Relaxed structures from a DFT study of these cases:
- solid Ca(tmeda)(C2H12B2N)2 (C2H12B2N has SMILES [BH3-][N+]([BH3-])(C)C); molecular crystal, 4 formula units per primitive cell
- gaseous Ca(tmeda)(C2H12B2N)2 (C2H12B2N has SMILES [BH3-][N+]([BH3-])(C)C); 4 formula units per primitive cell

They can include metastable forms, forms that only their symmetry keeps from distorting, and reference structures, such as a clean host or a free molecule. Many lattices were held, and may come from another functional.

The crystal (CaB4C10H40N4), relaxed in rev-vdW-DF2 with the lattice free:
{"group": "P2_1/c", "cell": {"a": 10.104, "b": 14.801, "c": 15.893, "beta": 122.52}, "sites": [["B", "4e", 0.2044, 0.573, 0.3047], ["B", "4e", 0.2363, 0.634, 0.1609], ["B", "4e", 0.2679, 0.2442, 0.1185], ["B", "4e", 0.2813, 0.0718, 0.0862], ["C", "4e", 0.029, 0.1079, 0.3652], ["C", "4e", 0.0315, 0.1611, 0.9855], ["C", "4e", 0.1272, 0.128, 0.1574], ["C", "4e", 0.1334, 0.0212, 0.6561], ["C", "4e", 0.2076, 0.6441, 0.8109], ["C", "4e", 0.3312, 0.2073, 0.8876], ["C", "4e", 0.419, 0.7138, 0.0274], ["C", "4e", 0.4309, 0.6257, 0.5557], ["C", "4e", 0.4438, 0.5897, 0.8282], ["C", "4e", 0.448, 0.6375, 0.975], ["Ca", "4e", 0.4602, 0.6801, 0.3595], ["H", "4e", 0.0269, 0.1773, 0.3397], ["H", "4e", 0.0362, 0.5977, 0.5363], ["H", "4e", 0.0409, 0.7173, 0.5154], ["H", "4e", 0.0536, 0.1824, 0.1587], ["H", "4e", 0.06, 0.0645, 0.1345], ["H", "4e", 0.0617, 0.0644, 0.6729], ["H", "4e", 0.0668, 0.1761, 0.9326], ["H", "4e", 0.0797, 0.109, 0.4463], ["H", "4e", 0.0859, 0.0235, 0.5755], ["H", "4e", 0.1012, 0.0655, 0.3479], ["H", "4e", 0.1268, 0.5251, 0.3246], ["H", "4e", 0.1539, 0.6916, 0.8372], ["H", "4e", 0.1593, 0.6577, 0.7315], ["H", "4e", 0.1755, 0.5742, 0.8183], ["H", "4e", 0.1765, 0.6352, 0.0706], ["H", "4e", 0.1874, 0.1959, 0.6209], ["H", "4e", 0.2051, 0.652, 0.3305], ["H", "4e", 0.2081, 0.0012, 0.0607], ["H", "4e", 0.2329, 0.1199, 0.2326], ["H", "4e", 0.242, 0.7118, 0.1916], ["H", "4e", 0.2543, 0.0469, 0.6969], ["H", "4e", 0.2724, 0.1437, 0.8846], ["H", "4e", 0.2743, 0.2373, 0.4026], ["H", "4e", 0.2924, 0.7285, 0.9881], ["H", "4e", 0.3021, 0.2373, 0.5566], ["H", "4e", 0.3056, 0.6191, 0.4979], ["H", "4e", 0.3175, 0.2187, 0.8145], ["H", "4e", 0.3191, 0.0917, 0.0264], ["H", "4e", 0.3399, 0.5434, 0.3473], ["H", "4e", 0.3688, 0.6013, 0.2026], ["H", "4e", 0.3895, 0.2351, 0.2022], ["H", "4e", 0.3912, 0.6013, 0.748], ["H", "4e", 0.3985, 0.065, 0.171], ["H", "4e", 0.3996, 0.5737, 0.9848], ["H", "4e", 0.4164, 0.5191, 0.8375], ["H", "4e", 0.4247, 0.127, 0.4902], ["H", "4e", 0.4281, 0.0974, 0.6326], ["H", "4e", 0.444, 0.6362, 0.6289], ["H", "4e", 0.4547, 0.6914, 0.1034], ["H", "4e", 0.4907, 0.5624, 0.5593], ["N", "4e", 0.1342, 0.5731, 0.1881], ["N", "4e", 0.1754, 0.1513, 0.0868], ["N", "4e", 0.3796, 0.6551, 0.8674], ["N", "4e", 0.4992, 0.2014, 0.9679]]}

A free molecule (4 B, 10 C, 1 Ca, 40 H and 4 N atoms), relaxed in rev-vdW-DF2:
59
pbc="F F F"
H 1.398 3.946 -2.923
H 2.216 2.382 -2.616
H 2.846 3.871 -1.849
H 1.59 4.94 -0.08
H 0.035 4.234 0.459
H 0.141 5.014 -1.152
H -0.927 0.132 5.105
H 0.579 0.462 4.194
H 0.368 -1.12 5.01
H -2.205 -2.302 2.695
H -2.531 -1.459 4.24
H -1.237 -2.713 4.145
H 2.826 -0.182 -2.038
H 1.381 -0.301 -3.062
H 2.578 -1.642 -3.058
H 2.885 -2.992 -1.06
H 1.838 -2.702 0.375
H 3.075 -1.5 -0.081
H -3.229 0.321 -1.088
H -3.365 -0.675 -2.573
H -2.112 0.61 -2.447
H -3.145 -2.696 -1.24
H -3.066 -1.651 0.222
H -1.794 -2.855 -0.065
H 0.78 -3.101 -2.611
H 0.066 -3.124 -0.984
H -1.511 -2.488 -2.926
H -0.601 -0.969 -3.071
H -0.85 2.987 -2.329
H 2.876 2.816 0.416
H 0.925 -2.418 2.892
H -2.405 0.79 3.157
H 0.083 1.251 -1.938
H -0.991 2.182 -0.494
H 1.114 2.102 1.065
H 2.121 1.146 -0.407
H -0.169 -1.909 1.285
H 1.195 -0.618 2.044
H -0.682 1.203 2.209
H -1.988 -0.125 1.418
C 1.935 3.346 -2.172
C 0.683 4.41 -0.408
C -0.148 -0.312 4.468
C -1.746 -1.898 3.606
C 2.073 -0.876 -2.433
C 2.343 -2.221 -0.473
C -2.655 -0.164 -1.89
C -2.467 -2.142 -0.557
C 0.345 -2.457 -1.816
C -0.895 -1.757 -2.359
N 1.057 3.1 -1.001
N -0.763 -0.852 3.228
N 1.359 -1.509 -1.31
N -1.703 -1.122 -1.297
B -0.259 2.347 -1.478
B 1.853 2.244 0.091
B 0.371 -1.497 2.319
B -1.516 0.335 2.464
Ca 0.024 0.181 0.179
